Relaxed point defects in Al6C3N2 (R-3m)

Each is one defect in a periodic cell, named by the atoms that it adds and removes. Nearby atoms may have rearranged, and its site needn't be the most stable one. Unless it was free, the lattice is the bulk crystal's, which may come from another functional.

One Al vacancy (Al71C36N24, net moment 3 μB), relaxed in r2SCAN:
131
Lattice="9.7415 5.6243 0 0 -11.2485 0 -3.2472 -24.3718 -13.3973" pbc="T T T"
C 3.247 -29.854 -13.291
C 1.5 -21.631 -13.292
C 4.994 -21.631 -13.291
Al -1.627 -30.959 -12.456
Al 1.745 -31.004 -12.521
Al 0.021 -28.106 -12.456
Al 6.474 -28.105 -12.455
Al -1.62 -25.335 -12.455
Al 1.6 -25.3 -12.456
Al 4.895 -25.299 -12.456
Al 3.247 -22.357 -12.521
Al 4.748 -19.756 -12.52
Al 3.247 -28.097 -12.298
Al -0.021 -22.509 -12.298
Al 6.515 -22.51 -12.298
N 0.013 -28.115 -10.614
N -1.623 -25.324 -10.612
N 1.612 -25.303 -10.614
N 4.883 -25.301 -10.614
N 3.247 -22.477 -10.648
N -1.624 -19.699 -10.614
N 1.641 -19.695 -10.648
N 4.852 -19.696 -10.646
N 6.482 -16.865 -10.612
C -0.022 -22.51 -10.401
C 6.517 -22.511 -10.4
C 3.247 -16.846 -10.4
Al 6.473 -18.76 -10.051
Al 3.247 -24.347 -10.048
Al 1.68 -21.527 -9.976
Al 4.814 -21.53 -9.978
Al 0.021 -18.76 -10.048
Al 3.245 -18.811 -9.978
Al -1.553 -27.16 -9.947
Al -0.009 -24.445 -9.946
Al -1.691 -21.531 -9.946
Al 1.565 -15.888 -9.943
Al 4.927 -15.886 -9.947
Al 6.506 -13.198 -9.943
Al -0.004 -22.5 -8.256
Al 3.244 -16.868 -8.256
Al 6.497 -11.253 -8.256
N 0.003 -18.751 -8.172
N 6.488 -18.751 -8.171
N 3.246 -13.119 -8.172
C 1.636 -21.552 -7.955
C 4.858 -21.558 -7.958
C 3.242 -18.759 -7.958
C 0 -24.389 -7.942
C -1.638 -21.551 -7.942
C -1.604 -15.933 -7.943
C 1.609 -15.924 -7.939
C 4.883 -15.92 -7.943
C 6.497 -13.142 -7.939
Al 4.928 -19.652 -7.58
Al -1.55 -19.643 -7.551
Al 1.552 -19.647 -7.558
Al 6.491 -16.951 -7.567
Al -1.693 -14.025 -7.567
Al 1.696 -14.018 -7.551
Al 3.244 -11.329 -7.558
Al 0.006 -16.962 -7.549
Al 4.797 -14.011 -7.549
Al 3.241 -18.653 -5.863
Al 4.793 -15.971 -5.853
Al 8.195 -15.977 -5.855
Al 0.002 -13.036 -5.855
Al 1.554 -10.351 -5.852
Al 4.949 -10.364 -5.863
Al 8.048 -10.361 -5.853
Al 1.692 -15.973 -5.848
Al 6.496 -13.045 -5.848
C 0.001 -16.86 -5.451
C 1.609 -14.064 -5.451
C 4.882 -14.067 -5.451
C 8.108 -14.072 -5.451
C 3.25 -11.232 -5.456
C 4.844 -8.452 -5.469
C 8.136 -8.45 -5.465
C 1.639 -8.443 -5.456
C 6.491 -5.602 -5.465
Al 0.002 -18.748 -5.15
N 3.247 -16.87 -5.237
Al 3.248 -13.121 -5.15
N 6.497 -11.25 -5.237
N 0.001 -11.248 -5.237
Al 6.494 -7.499 -5.244
Al -0.003 -16.804 -3.446
Al 1.561 -14.091 -3.445
Al 4.929 -14.098 -3.446
Al -0.008 -11.253 -3.364
Al 3.25 -11.178 -3.448
Al 6.495 -11.241 -3.364
Al 1.687 -8.469 -3.448
Al 4.823 -8.464 -3.44
Al 8.161 -8.464 -3.438
Al 3.254 -5.628 -3.364
Al 6.492 -5.574 -3.438
Al 8.06 -2.851 -3.445
C 6.492 -7.501 -3.084
C 3.247 -13.122 -2.967
C 0.001 -7.5 -2.967
N -0.002 -13.135 -2.785
N 1.631 -10.307 -2.795
N 4.86 -10.305 -2.786
N 8.128 -10.306 -2.785
N 3.247 -7.511 -2.786
N 1.616 -4.682 -2.795
N 4.881 -4.681 -2.785
N 8.106 -4.683 -2.785
N 6.495 -1.883 -2.795
Al 0 -7.5 -1.065
Al 3.247 -1.874 -1.065
Al 1.633 -10.306 -0.956
Al 1.614 -4.681 -0.956
Al 6.495 -1.886 -0.956
Al 3.296 -7.554 -0.94
Al 4.943 -4.703 -0.94
Al 8.046 -4.703 -0.94
Al -0.05 -1.929 -0.94
Al 4.848 1.007 -0.94
Al 8.14 1.008 -0.94
C 1.599 -8.447 -0.004
C 0.021 -5.64 -0.005
C 3.251 -5.627 -0.016
C 9.737 -5.627 -0.015
C 1.648 -2.823 -0.004
C 4.868 -2.786 -0.005
C 8.121 -2.786 -0.004
C 3.226 -0.016 -0.004
C 6.494 0.005 -0.016
